Relaxed surfaces of HfNbMn4 (P63mc)

Miller indices refer to the conventional cell with roughly a = 4.8 Å, c = 7.9 Å. A slab's termination, or an adsorbate's site, needn't be the most stable one. Unless it was free, the lattice is the bulk crystal's, which may come from another functional.

A (10-10) slab (6 Hf, 24 Mn and 6 Nb atoms, net moment 2.9 μB), relaxed in PBEsol:
36
Lattice="4.7933 0 0 0 7.9143 0 0 0 26.1411" pbc="T T F"
Mn 2.397 5.983 7.415
Hf 0 4.399 7.528
Nb 0 7.398 7.694
Mn 1.161 1.973 8.29
Mn 3.632 1.973 8.29
Mn 2.397 0.03 8.839
Mn 2.397 3.958 8.849
Mn 1.191 5.93 9.596
Mn 3.603 5.93 9.596
Hf 0 0.492 10.345
Nb 0 3.47 10.298
Mn 2.397 1.974 10.395
Mn 0 5.929 11.609
Hf 2.397 4.446 11.674
Nb 2.397 7.389 11.694
Mn 1.218 1.979 12.383
Mn 3.575 1.979 12.383
Mn 0 0.012 13.082
Mn 0 3.969 13.06
Mn 1.218 5.937 13.758
Mn 3.575 5.937 13.758
Nb 2.397 3.432 14.447
Hf 2.397 0.489 14.467
Mn 0 1.972 14.532
Mn 2.397 5.931 15.746
Hf 0 4.449 15.796
Nb 0 7.427 15.844
Mn 1.191 1.973 16.545
Mn 3.603 1.973 16.545
Mn 2.397 0.001 17.293
Mn 2.397 3.987 17.302
Mn 1.161 5.93 17.851
Mn 3.632 5.93 17.851
Nb 0 3.441 18.447
Hf 0 0.442 18.614
Mn 2.397 2.026 18.726

A (0001) slab (4 Hf, 16 Mn and 4 Nb atoms, net moment 8.3 μB), relaxed in PBEsol with the first 8 atoms held:
24
Lattice="4.7933 0 0 -2.3966 4.1511 0 0 0 29.3354" pbc="T T F"
Nb 2.397 1.384 12.922
Mn 0 0 13.453
Hf 0 2.767 13.921
Mn 1.229 0.71 15.414
Mn 3.564 0.71 15.414
Mn 2.397 2.732 15.414
Nb 0 2.767 16.88
Mn 0 0 17.41
Mn 1.202 0.694 7.586
Mn 3.591 0.694 7.586
Mn 2.397 2.763 7.586
Nb 0 2.767 8.831
Mn 0 0 9.532
Hf 2.397 1.384 9.965
Mn 0 1.432 11.463
Mn -1.156 3.435 11.463
Mn 1.156 3.435 11.463
Hf 2.397 1.384 17.839
Mn 0 1.413 19.372
Mn -1.173 3.445 19.372
Mn 1.173 3.445 19.372
Nb 2.397 1.384 20.724
Mn 0 0 21.414
Hf 0 2.767 21.804

A (10-11) slab (6 Hf, 24 Mn and 6 Nb atoms, net moment 6.6 μB), relaxed in PBEsol with the first 12 atoms held:
36
Lattice="4.7933 0 0 2.3966 8.9368 0 0 0 25.4807" pbc="T T F"
Hf 2.397 0.72 11.176
Mn 4.793 2.059 11.838
Hf 4.793 4.867 11.789
Mn 2.397 8.599 12.184
Mn 2.397 6.173 12.514
Nb 2.397 3.34 12.55
Nb 4.793 7.487 13.163
Mn 1.229 1.07 13.724
Mn 3.564 1.07 13.724
Mn 4.793 3.167 14.022
Mn 3.564 5.233 14.305
Mn 6.023 5.233 14.305
Hf 4.793 2.654 7.641
Mn 2.397 4.063 8.123
Hf 2.397 6.909 8.136
Mn 2.397 1.505 8.569
Mn 4.793 8.105 8.863
Nb 4.793 5.301 8.956
Nb 4.793 0.497 9.531
Mn 1.193 3.007 10.043
Mn 3.6 3.007 10.043
Mn 2.397 5.112 10.312
Mn 3.616 7.16 10.635
Mn 5.97 7.16 10.635
Hf 2.397 7.729 14.857
Mn 2.397 0.131 15.448
Hf 2.397 2.946 15.444
Mn 4.793 6.629 15.947
Mn 4.793 4.318 16.213
Nb 4.793 1.407 16.323
Nb 2.397 5.574 16.821
Mn 3.54 8.053 17.303
Mn 6.047 8.053 17.303
Mn 2.397 1.143 17.612
Mn 1.23 3.301 17.848
Mn 3.563 3.301 17.848

A (11-20) slab (10 Hf, 40 Mn and 10 Nb atoms, net moment 11.6 μB), relaxed in PBEsol with the first 24 atoms held:
60
Lattice="7.9143 0 0 0 8.3022 0 0 0 25.8158" pbc="T T F"
Mn 0.016 0 11.126
Mn 3.974 0 11.126
Mn 1.978 1.419 11.126
Hf 4.442 2.767 11.126
Nb 7.4 2.767 11.126
Hf 0.485 5.535 11.126
Nb 3.443 5.535 11.126
Mn 5.935 6.883 11.126
Mn 1.978 3.441 12.293
Mn 5.935 4.861 12.293
Mn 5.935 0.71 12.355
Mn 1.978 7.592 12.355
Hf 0.485 1.384 13.523
Nb 3.443 1.384 13.523
Mn 5.935 2.732 13.523
Mn 0.016 4.151 13.523
Mn 3.974 4.151 13.523
Mn 1.978 5.571 13.523
Hf 4.442 6.918 13.523
Nb 7.4 6.918 13.523
Mn 5.935 0.71 14.69
Mn 1.978 7.592 14.69
Mn 1.978 3.441 14.752
Mn 5.935 4.861 14.752
Mn 5.902 0.617 7.523
Mn 2.067 3.65 7.525
Mn 6.024 4.652 7.525
Mn 1.945 7.685 7.523
Hf 0.465 1.47 8.676
Hf 4.422 6.832 8.676
Nb 3.453 1.395 8.795
Mn 5.924 2.639 8.796
Mn 3.965 4.095 8.757
Mn 0.008 4.208 8.757
Mn 1.967 5.663 8.796
Nb 7.41 6.907 8.795
Mn 5.935 0.652 9.898
Mn 1.978 7.65 9.898
Mn 1.97 3.434 9.96
Mn 5.927 4.868 9.96
Mn 0.001 0.011 15.936
Mn 1.955 1.388 15.91
Nb 7.426 2.735 15.912
Hf 4.462 2.778 15.887
Hf 0.505 5.524 15.887
Nb 3.469 5.568 15.912
Mn 5.912 6.914 15.91
Mn 3.958 8.292 15.936
Mn 1.98 3.371 17.16
Mn 5.937 4.931 17.16
Mn 5.919 0.746 17.264
Mn 1.962 7.556 17.264
Nb 3.368 1.4 18.145
Nb 7.325 6.903 18.145
Mn 7.896 4.106 18.228
Mn 3.939 4.196 18.228
Hf 0.455 1.333 18.349
Mn 5.907 2.777 18.3
Mn 1.95 5.525 18.3
Hf 4.412 6.969 18.349

A (11-22) slab (12 Hf, 48 Mn and 12 Nb atoms, net moment 6.3 μB), relaxed in PBEsol with the first 24 atoms held:
72
Lattice="8.3022 0 0 0 9.2526 0 0 0 26.5407" pbc="T T F"
Nb 2.767 0.462 11.6
Nb 1.384 5.088 11.6
Mn 7.592 3.23 11.839
Mn 4.861 7.856 11.839
Mn 0 0.916 11.875
Mn 3.441 3.198 11.892
Mn 4.151 5.542 11.875
Mn 0.71 7.824 11.892
Hf 5.535 1.316 12.117
Hf 6.918 5.942 12.117
Mn 1.419 2.593 12.891
Mn 2.732 7.22 12.891
Nb 5.535 3.847 13.65
Nb 6.918 8.473 13.65
Mn 3.441 1.988 13.889
Mn 7.592 1.956 13.942
Mn 0 4.3 13.925
Mn 0.71 6.615 13.889
Mn 4.861 6.583 13.942
Mn 4.151 8.927 13.925
Hf 1.384 0.074 14.167
Hf 2.767 4.701 14.167
Mn 5.571 1.352 14.941
Mn 6.883 5.978 14.941
Mn 0.632 1.161 7.739
Mn 4.829 1.151 7.684
Nb 2.793 2.988 7.659
Mn 3.519 5.788 7.739
Mn 7.624 5.777 7.684
Nb 1.358 7.614 7.659
Mn 0.056 3.4 7.98
Hf 5.578 3.826 7.989
Mn 4.095 8.026 7.98
Hf 6.876 8.452 7.989
Mn 2.685 0.489 8.707
Mn 1.466 5.115 8.707
Nb 6.887 1.697 9.587
Nb 5.566 6.323 9.587
Mn 4.167 2.14 9.805
Mn 7.635 4.448 9.837
Mn 3.459 4.457 9.789
Mn 8.286 6.766 9.805
Mn 0.692 9.084 9.789
Mn 4.818 9.074 9.837
Hf 1.388 2.55 10.103
Hf 2.764 7.176 10.103
Mn 5.552 3.831 10.83
Mn 6.901 8.457 10.83
Nb 1.415 2.584 15.692
Nb 2.736 7.211 15.692
Mn 7.603 0.747 15.935
Mn 4.85 5.373 15.935
Mn 3.464 0.734 15.976
Mn 4.116 3.042 16.037
Mn 0.687 5.36 15.976
Mn 0.035 7.668 16.037
Hf 6.891 3.473 16.198
Hf 5.562 8.099 16.198
Mn 1.425 0.071 17.054
Mn 2.726 4.697 17.054
Nb 5.506 1.377 17.735
Nb 6.947 6.003 17.735
Mn 8.259 1.743 17.933
Mn 0.764 4.151 17.876
Mn 4.194 6.37 17.933
Mn 3.387 8.778 17.876
Mn 4.933 4.077 18.085
Mn 7.52 8.704 18.085
Hf 2.689 2.186 18.339
Hf 1.462 6.813 18.339
Mn 7.166 3.443 18.938
Mn 5.288 8.069 18.938

A (10-13) slab (10 Hf, 40 Mn and 10 Nb atoms, net moment 7.8 μB), relaxed in PBEsol with the first 19 atoms held:
60
Lattice="4.7933 0 0 2.3966 14.7553 0 0 0 25.9132" pbc="T T F"
Mn 3.564 12.912 11.001
Mn 6.023 12.912 11.001
Nb 2.397 0.679 11.134
Mn 4.793 4.381 11.734
Mn 2.397 7.757 11.953
Mn 4.793 11.115 12.143
Hf 4.793 0.047 12.719
Mn 1.229 2.584 12.876
Mn 3.564 2.584 12.876
Nb 2.397 5.137 12.99
Hf 4.793 6.84 13.09
Mn 4.793 13.383 13.066
Mn 3.626 9.408 13.228
Mn 5.961 9.408 13.228
Nb 2.397 11.931 13.361
Mn 2.397 0.878 13.96
Mn 4.793 4.254 14.18
Mn 2.397 7.611 14.37
Hf 4.793 11.299 14.946
Mn 0.122 0.014 7.641
Mn 2.275 3.671 7.75
Hf 4.754 7.051 8.202
Mn 6.048 9.608 8.431
Mn 3.737 9.663 8.461
Hf 4.869 13.903 8.591
Mn 1.247 1.722 8.749
Mn 2.351 5.732 8.721
Nb 2.444 12.171 8.699
Mn 3.562 1.74 8.812
Nb 4.736 4.189 8.976
Mn 2.387 7.912 9.417
Mn 4.787 11.303 9.669
Mn 2.429 14.641 9.906
Hf 2.375 3.561 10.524
Mn 1.148 6.114 10.644
Mn 3.615 6.12 10.651
Nb 4.789 8.604 10.751
Mn 4.8 2.14 10.859
Hf 2.392 10.329 10.878
Mn 3.574 13.85 15.122
Mn 6.014 13.86 15.129
Nb 4.797 1.613 15.211
Mn 2.394 9.849 15.213
Hf 2.4 3.34 15.297
Mn 1.22 5.931 15.468
Mn 3.588 5.933 15.47
Nb 4.793 8.42 15.584
Mn 2.389 12.204 16.254
Mn 2.385 0.722 16.481
Mn 4.779 4.134 16.623
Mn 3.545 10.399 17.242
Mn 6.023 10.43 17.241
Hf 2.39 7.879 17.252
Nb 4.755 12.783 17.333
Mn 4.775 6.446 17.576
Hf 7.155 14.623 17.556
Mn 1.355 2.37 17.663
Mn 3.757 2.465 17.651
Nb 2.367 4.946 17.671
Mn 4.791 8.879 18.207

A (20-21) slab (12 Hf, 48 Mn and 12 Nb atoms, net moment 14.6 μB), relaxed in PBEsol with the first 26 atoms held:
72
Lattice="4.7933 0 0 2.3966 16.3638 0 0 0 26.5767" pbc="T T F"
Nb 4.793 6.456 11.046
Mn 2.397 2.791 11.515
Hf 2.397 15.428 11.969
Mn 3.626 8.695 12.33
Mn 5.961 8.695 12.33
Hf 4.793 11.25 12.303
Mn 2.397 0.5 12.382
Mn 2.397 6.618 12.519
Mn 2.397 12.703 12.647
Nb 4.793 1.926 12.719
Mn 1.167 4.508 12.699
Mn 3.626 4.508 12.699
Nb 4.793 14.111 13.054
Mn 2.397 10.446 13.523
Hf 4.793 6.72 13.976
Hf 2.397 2.541 14.311
Mn 3.626 16.351 14.338
Mn 5.961 16.351 14.338
Mn 2.397 8.155 14.39
Mn 2.397 14.274 14.527
Mn 4.793 3.995 14.655
Nb 4.793 9.582 14.727
Mn 3.626 12.163 14.707
Mn 5.961 12.163 14.707
Nb 2.397 5.403 15.061
Mn 4.793 1.737 15.531
Mn 4.793 3.919 7.581
Hf 2.397 0.166 7.959
Hf 2.397 12.374 8.256
Mn 4.793 1.571 8.36
Mn 4.793 7.557 8.54
Mn 3.534 9.831 8.488
Mn 6.052 9.831 8.488
Mn 4.793 13.862 8.577
Nb 2.397 2.974 8.73
Mn 1.253 5.482 8.707
Mn 3.54 5.482 8.707
Nb 2.397 15.225 9.12
Mn 4.793 11.591 9.455
Hf 2.397 7.743 9.862
Mn 1.173 1.037 10.341
Mn 3.62 1.037 10.341
Hf 4.793 3.587 10.317
Mn 4.793 9.199 10.361
Mn 4.793 15.332 10.496
Mn 2.397 5.03 10.674
Nb 2.397 10.643 10.707
Mn 3.568 13.231 10.671
Mn 6.019 13.231 10.671
Hf 4.793 14.358 15.968
Hf 2.397 10.204 16.29
Mn 1.205 7.639 16.364
Mn 3.588 7.639 16.364
Mn 2.397 15.826 16.372
Mn 4.793 5.591 16.52
Mn 4.793 11.634 16.614
Nb 2.397 0.885 16.72
Mn 1.23 3.436 16.667
Mn 3.563 3.436 16.667
Nb 2.397 13.058 17.164
Mn 4.793 9.347 17.607
Hf 2.397 5.674 18.004
Mn 3.604 15.284 18.216
Mn 5.983 15.284 18.216
Hf 4.793 1.417 18.393
Mn 4.793 7.051 18.514
Mn 4.793 13.127 18.517
Nb 2.397 8.559 18.62
Mn 3.542 11.065 18.63
Mn 6.045 11.065 18.63
Mn 2.397 2.912 18.671
Nb 4.793 4.221 18.83

A (10-12) slab (8 Hf, 32 Mn and 8 Nb atoms, net moment 0.8 μB), relaxed in PBEsol with the first 19 atoms held:
48
Lattice="4.7933 0 0 0 11.47 0 0 0 26.0932" pbc="T T F"
Mn 1.229 3.581 10.98
Mn 3.564 3.581 10.98
Hf 0 1.062 11.319
Mn 2.397 8.803 11.47
Mn 0 5.472 11.935
Mn 2.397 11.207 11.935
Mn 2.397 2.118 12.375
Nb 0 9.84 12.506
Mn 1.229 7.339 12.865
Mn 3.564 7.339 12.865
Hf 2.397 4.794 13.228
Nb 0 3.103 13.46
Mn 1.167 0.577 13.844
Mn 3.626 0.577 13.844
Hf 2.397 9.527 14.183
Mn 0 5.798 14.334
Mn 2.397 2.467 14.799
Mn 0 8.202 14.799
Mn 0 10.583 15.239
Hf 2.397 10.917 7.636
Nb 0 9.11 7.934
Mn 1.306 6.58 8.265
Mn 3.487 6.58 8.265
Hf 2.397 3.998 8.394
Mn 0 0.368 8.625
Mn 2.397 8.52 9.003
Mn 0 2.693 9.128
Mn 0 5.112 9.391
Nb 2.397 1.389 9.709
Mn 1.17 10.321 10.014
Mn 3.624 10.321 10.014
Hf 0 7.761 10.411
Nb 2.397 6.054 10.594
Nb 2.397 6.84 15.356
Mn 1.178 4.36 15.721
Mn 3.615 4.36 15.721
Hf 0 1.779 16.051
Nb 2.397 0.025 16.447
Mn 1.221 9.045 16.701
Mn 3.573 9.045 16.701
Hf 0 6.588 17.094
Mn 2.397 2.85 17.252
Mn 0 10.871 17.581
Mn 2.397 5.254 17.661
Nb 0 3.861 18.078
Mn 2.397 7.636 18.064
Mn 1.163 1.423 18.483
Mn 3.631 1.423 18.483

A (21-30) slab (14 Hf, 56 Mn and 14 Nb atoms, net moment 3.8 μB), relaxed in PBEsol:
84
Lattice="7.9143 0 0 0 12.6818 0 0 0 25.4598" pbc="T T F"
Mn 5.929 5.276 7.631
Hf 4.486 11.873 7.58
Nb 7.432 11.913 7.723
Mn 1.998 10.445 7.807
Mn 1.895 4.104 7.956
Mn 3.967 9.095 8.106
Mn 7.869 9.203 8.085
Mn 6.024 1.388 8.206
Mn 5.906 7.686 8.286
Hf 0.459 6.397 8.406
Nb 3.454 6.295 8.629
Mn 1.997 12.592 8.575
Hf 4.381 3.483 8.957
Mn 5.939 9.991 9.035
Nb 7.409 3.604 9.094
Mn 1.943 2.199 9.32
Mn 1.978 8.557 9.325
Mn 0.031 0.929 9.586
Mn 3.977 0.871 9.6
Mn 5.92 5.867 9.754
Mn 5.946 12.206 9.899
Mn 1.974 4.553 10.083
Hf 0.499 10.864 10.196
Nb 3.49 10.874 10.165
Mn 5.938 1.819 10.637
Nb 7.41 8.108 10.63
Hf 4.45 8.125 10.651
Mn 1.96 6.835 10.856
Mn 1.974 0.445 11.007
Mn 0.002 5.435 11.089
Mn 3.973 5.393 11.124
Mn 5.928 4.031 11.392
Mn 5.935 10.434 11.389
Hf 0.493 2.739 11.681
Nb 3.455 2.741 11.659
Mn 1.987 9.027 11.677
Hf 4.446 0.028 12.24
Nb 7.381 0.025 12.237
Mn 5.935 6.321 12.226
Mn 1.976 4.965 12.504
Mn 1.989 11.348 12.495
Mn 0.02 9.951 12.738
Mn 3.977 9.977 12.722
Mn 5.933 2.281 12.956
Mn 5.946 8.581 12.964
Mn 1.978 0.925 13.234
Hf 0.488 7.219 13.219
Nb 3.424 7.221 13.222
Hf 4.45 4.508 13.779
Nb 7.413 4.506 13.8
Mn 5.944 10.902 13.783
Mn 1.971 3.216 14.067
Mn 1.978 9.494 14.071
Mn 0.016 1.854 14.336
Mn 3.959 1.812 14.371
Mn 5.931 6.802 14.452
Mn 5.917 0.411 14.604
Mn 1.981 5.428 14.822
Hf 0.493 11.804 14.809
Nb 3.453 11.821 14.83
Hf 4.456 9.064 15.264
Nb 7.447 9.054 15.294
Mn 5.931 2.694 15.377
Mn 1.989 7.722 15.561
Mn 1.963 1.38 15.705
Mn 3.988 6.318 15.873
Mn 0.02 6.376 15.86
Mn 5.9 5.048 16.14
Mn 5.935 11.371 16.135
Nb 3.452 3.642 16.366
Mn 1.981 9.937 16.425
Hf 0.423 3.764 16.503
Nb 7.412 0.952 16.831
Mn 5.954 7.336 16.885
Hf 4.416 0.849 17.054
Mn 1.949 12.243 17.173
Mn 2.067 5.859 17.254
Mn 3.912 10.726 17.375
Mn 0.009 10.834 17.354
Mn 5.852 3.143 17.504
Nb 3.475 8.015 17.737
Mn 5.955 9.483 17.653
Mn 1.972 1.97 17.829
Hf 0.529 8.055 17.88

A (11-21) slab (10 Hf, 40 Mn and 10 Nb atoms, net moment 12.1 μB), relaxed in PBEsol with the first 24 atoms held:
60
Lattice="8.3022 0 0 4.1511 8.2692 0 0 0 26.0738" pbc="T T F"
Nb 9.686 6.388 10.941
Mn 4.151 6.896 11.094
Hf 6.918 7.344 11.23
Mn 7.592 4.647 11.633
Mn 6.883 0.504 11.663
Mn 3.441 4.629 11.692
Nb 2.767 1.906 12.088
Mn 8.302 2.414 12.241
Hf 5.535 2.862 12.377
Mn 0.71 0.147 12.839
Mn 4.861 0.165 12.78
Mn 9.722 4.291 12.81
Nb 5.535 5.693 13.234
Mn 8.302 6.201 13.388
Hf 11.07 6.649 13.524
Mn 3.441 3.953 13.927
Mn 7.592 3.935 13.986
Mn 6.883 8.078 13.957
Nb 6.918 1.211 14.381
Mn 4.151 1.719 14.535
Hf 1.384 2.167 14.671
Mn 5.571 3.596 15.103
Mn 4.861 7.74 15.074
Mn 9.012 7.722 15.133
Nb 2.882 3.043 7.739
Mn 8.296 3.639 7.677
Hf 5.492 4.378 7.864
Mn 4.978 1.611 8.131
Mn 9.726 5.539 8.277
Mn 8.925 1.589 8.387
Nb 5.548 7.183 8.775
Hf 11.047 7.998 8.817
Mn 8.3 7.554 8.86
Mn 2.778 1.196 9.327
Mn 7.598 5.319 9.292
Mn 3.419 5.357 9.279
Nb 6.874 2.6 9.842
Mn 4.172 3.11 9.967
Hf 9.688 3.551 10.138
Mn 0.684 0.839 10.496
Mn 4.871 0.838 10.521
Mn 5.589 5 10.509
Nb 9.713 5.009 15.493
Mn 4.121 5.522 15.698
Hf 6.902 5.972 15.774
Mn 7.6 3.247 16.233
Mn 3.476 3.267 16.271
Mn 11.103 7.404 16.294
Nb 2.75 0.54 16.724
Mn 8.378 1.055 16.841
Hf 5.593 1.415 17.046
Mn 9.033 7.024 17.231
Mn 1.526 2.941 17.362
Mn 4.96 7.03 17.442
Nb 5.509 4.334 17.693
Mn 8.354 4.703 17.833
Hf 2.719 5.38 18.133
Mn 3.519 2.62 18.506
Mn 7.181 6.548 18.468
Mn 7.655 2.616 18.678

A (11-23) slab (12 Hf, 48 Mn and 12 Nb atoms, net moment 17.5 μB), relaxed in PBEsol with the first 28 atoms held:
72
Lattice="8.3022 0 0 4.1511 10.6925 0 0 0 25.2867" pbc="T T F"
Mn 5.571 2.781 10.593
Mn 4.861 8.107 10.616
Nb 6.918 10.018 10.691
Mn 4.151 10.41 11.048
Hf 5.535 0.064 11.363
Mn 3.441 1.955 11.503
Mn 7.592 1.996 11.457
Mn 6.883 7.322 11.48
Nb 9.686 3.866 11.578
Mn 4.151 4.258 11.935
Hf 6.918 4.605 12.25
Mn 4.861 6.537 12.344
Mn 1.419 1.17 12.367
Mn 9.012 6.495 12.39
Nb 11.07 8.406 12.465
Mn 8.302 8.799 12.822
Hf 5.535 9.145 13.137
Mn 3.441 0.385 13.231
Mn 7.592 0.343 13.276
Mn 2.732 5.71 13.254
Nb 5.535 2.254 13.352
Mn 8.302 2.647 13.709
Hf 2.767 2.993 14.023
Mn 9.012 4.925 14.118
Mn 9.722 10.251 14.141
Mn 4.861 4.884 14.163
Nb 6.918 6.795 14.239
Mn 4.151 7.187 14.596
Mn 8.078 2.824 7.746
Mn 7.477 5.252 7.846
Hf 5.407 3.143 7.863
Mn 3.672 5.37 8.068
Mn 7.219 10.578 8.11
Nb 9.66 7.025 8.193
Mn 4.138 7.543 8.442
Hf 6.908 7.856 8.636
Mn 9.723 4.459 8.84
Mn 4.945 9.797 8.771
Mn 9.087 9.621 8.891
Nb 6.935 0.875 9.011
Mn 4.24 1.306 9.3
Hf 1.465 1.718 9.476
Mn 3.415 3.655 9.645
Mn 11.059 8.934 9.639
Mn 7.572 3.578 9.672
Nb 5.571 5.445 9.838
Mn 8.299 5.875 10.14
Hf 2.768 6.232 10.536
Mn 8.964 8.131 10.606
Hf 9.704 7.524 14.887
Mn 6.878 4.128 15.011
Mn 7.612 9.441 15.02
Mn 11.723 9.481 14.99
Nb 1.406 0.605 15.083
Mn 4.136 1.012 15.515
Hf 6.915 1.422 15.785
Mn 9.08 3.272 15.941
Mn 4.862 3.377 15.983
Nb 2.695 5.164 16.048
Mn 5.511 8.624 15.956
Mn 8.306 5.653 16.363
Mn 7.519 7.973 16.637
Mn 2.824 2.433 16.662
Hf 5.49 6.007 16.722
Mn 3.307 7.808 16.837
Nb 9.672 9.723 16.817
Mn 4.114 10.079 17.203
Nb 7.358 3.81 17.482
Mn 0.743 1.545 17.606
Mn 9.429 7.057 17.596
Hf 6.923 10.405 17.58
Mn 5.004 1.712 17.758

A (20-23) slab (14 Hf, 56 Mn and 14 Nb atoms, net moment 7.4 μB), relaxed in PBEsol with the first 32 atoms held:
84
Lattice="4.7933 0 0 2.3966 20.1402 0 0 0 25.9793" pbc="T T F"
Mn 4.793 9.343 10.923
Mn 4.793 11.762 11.02
Mn 1.167 1.659 11.062
Mn 3.626 1.659 11.062
Hf 4.793 14.532 11.484
Mn 2.397 3.666 11.739
Nb 2.397 8.07 11.683
Hf 4.793 19.353 11.756
Nb 2.397 12.891 11.954
Mn 1.167 5.646 12.394
Mn 3.626 5.646 12.394
Mn 2.397 15.683 12.436
Mn 2.397 18.13 12.554
Mn 4.793 0.408 12.651
Mn 3.564 10.445 12.694
Mn 6.023 10.445 12.694
Hf 4.793 3.178 13.116
Nb 4.793 16.857 13.314
Hf 4.793 8 13.387
Mn 4.793 12.453 13.37
Nb 2.397 1.538 13.586
Mn 3.564 14.433 14.025
Mn 6.023 14.433 14.025
Mn 2.397 4.33 14.067
Mn 2.397 6.776 14.186
Mn 2.397 9.195 14.283
Mn 3.626 19.232 14.325
Mn 5.961 19.232 14.325
Hf 2.397 11.965 14.747
Nb 4.793 5.504 14.945
Mn 4.793 1.099 15.001
Hf 2.397 16.786 15.019
Mn 2.397 9.526 7.616
Mn 3.559 19.521 7.721
Mn 6.027 19.521 7.721
Mn 2.397 11.846 7.792
Mn 2.397 14.355 7.794
Mn 1.158 4.278 7.954
Mn 3.635 4.278 7.954
Hf 2.397 17.06 8.206
Hf 4.793 1.796 8.413
Mn 4.793 6.404 8.548
Nb 4.793 10.628 8.482
Nb 4.793 15.343 8.754
Mn 1.219 8.261 9.124
Mn 3.575 8.261 9.124
Mn 4.793 18.155 9.16
Mn 2.397 0.63 9.321
Mn 2.397 2.979 9.368
Mn 3.651 12.99 9.378
Mn 5.935 12.99 9.378
Hf 2.397 5.831 9.79
Mn 2.397 14.999 10.086
Nb 2.397 19.411 10.058
Hf 2.397 10.574 10.164
Nb 4.793 4.076 10.353
Mn 4.793 6.911 10.822
Mn 3.618 16.973 10.756
Mn 5.968 16.973 10.756
Nb 4.793 10.333 15.195
Mn 1.196 3.087 15.659
Mn 3.597 3.087 15.659
Mn 4.793 13.103 15.749
Mn 4.793 15.537 15.794
Mn 1.141 7.949 15.912
Mn 3.653 7.949 15.912
Mn 4.793 17.959 15.926
Hf 2.397 0.576 16.382
Nb 2.397 14.286 16.55
Hf 2.397 5.517 16.659
Mn 2.397 9.942 16.697
Nb 2.397 19.028 16.806
Mn 3.556 11.934 17.239
Mn 6.031 11.934 17.239
Mn 4.793 1.684 17.394
Mn 4.793 4.316 17.447
Mn 3.484 16.574 17.531
Mn 6.102 16.574 17.531
Mn 4.793 6.724 17.62
Nb 2.397 2.997 17.914
Hf 4.793 9.652 18.018
Nb 2.397 7.978 18.173
Hf 4.793 14.265 18.202
Mn 4.793 18.445 18.162
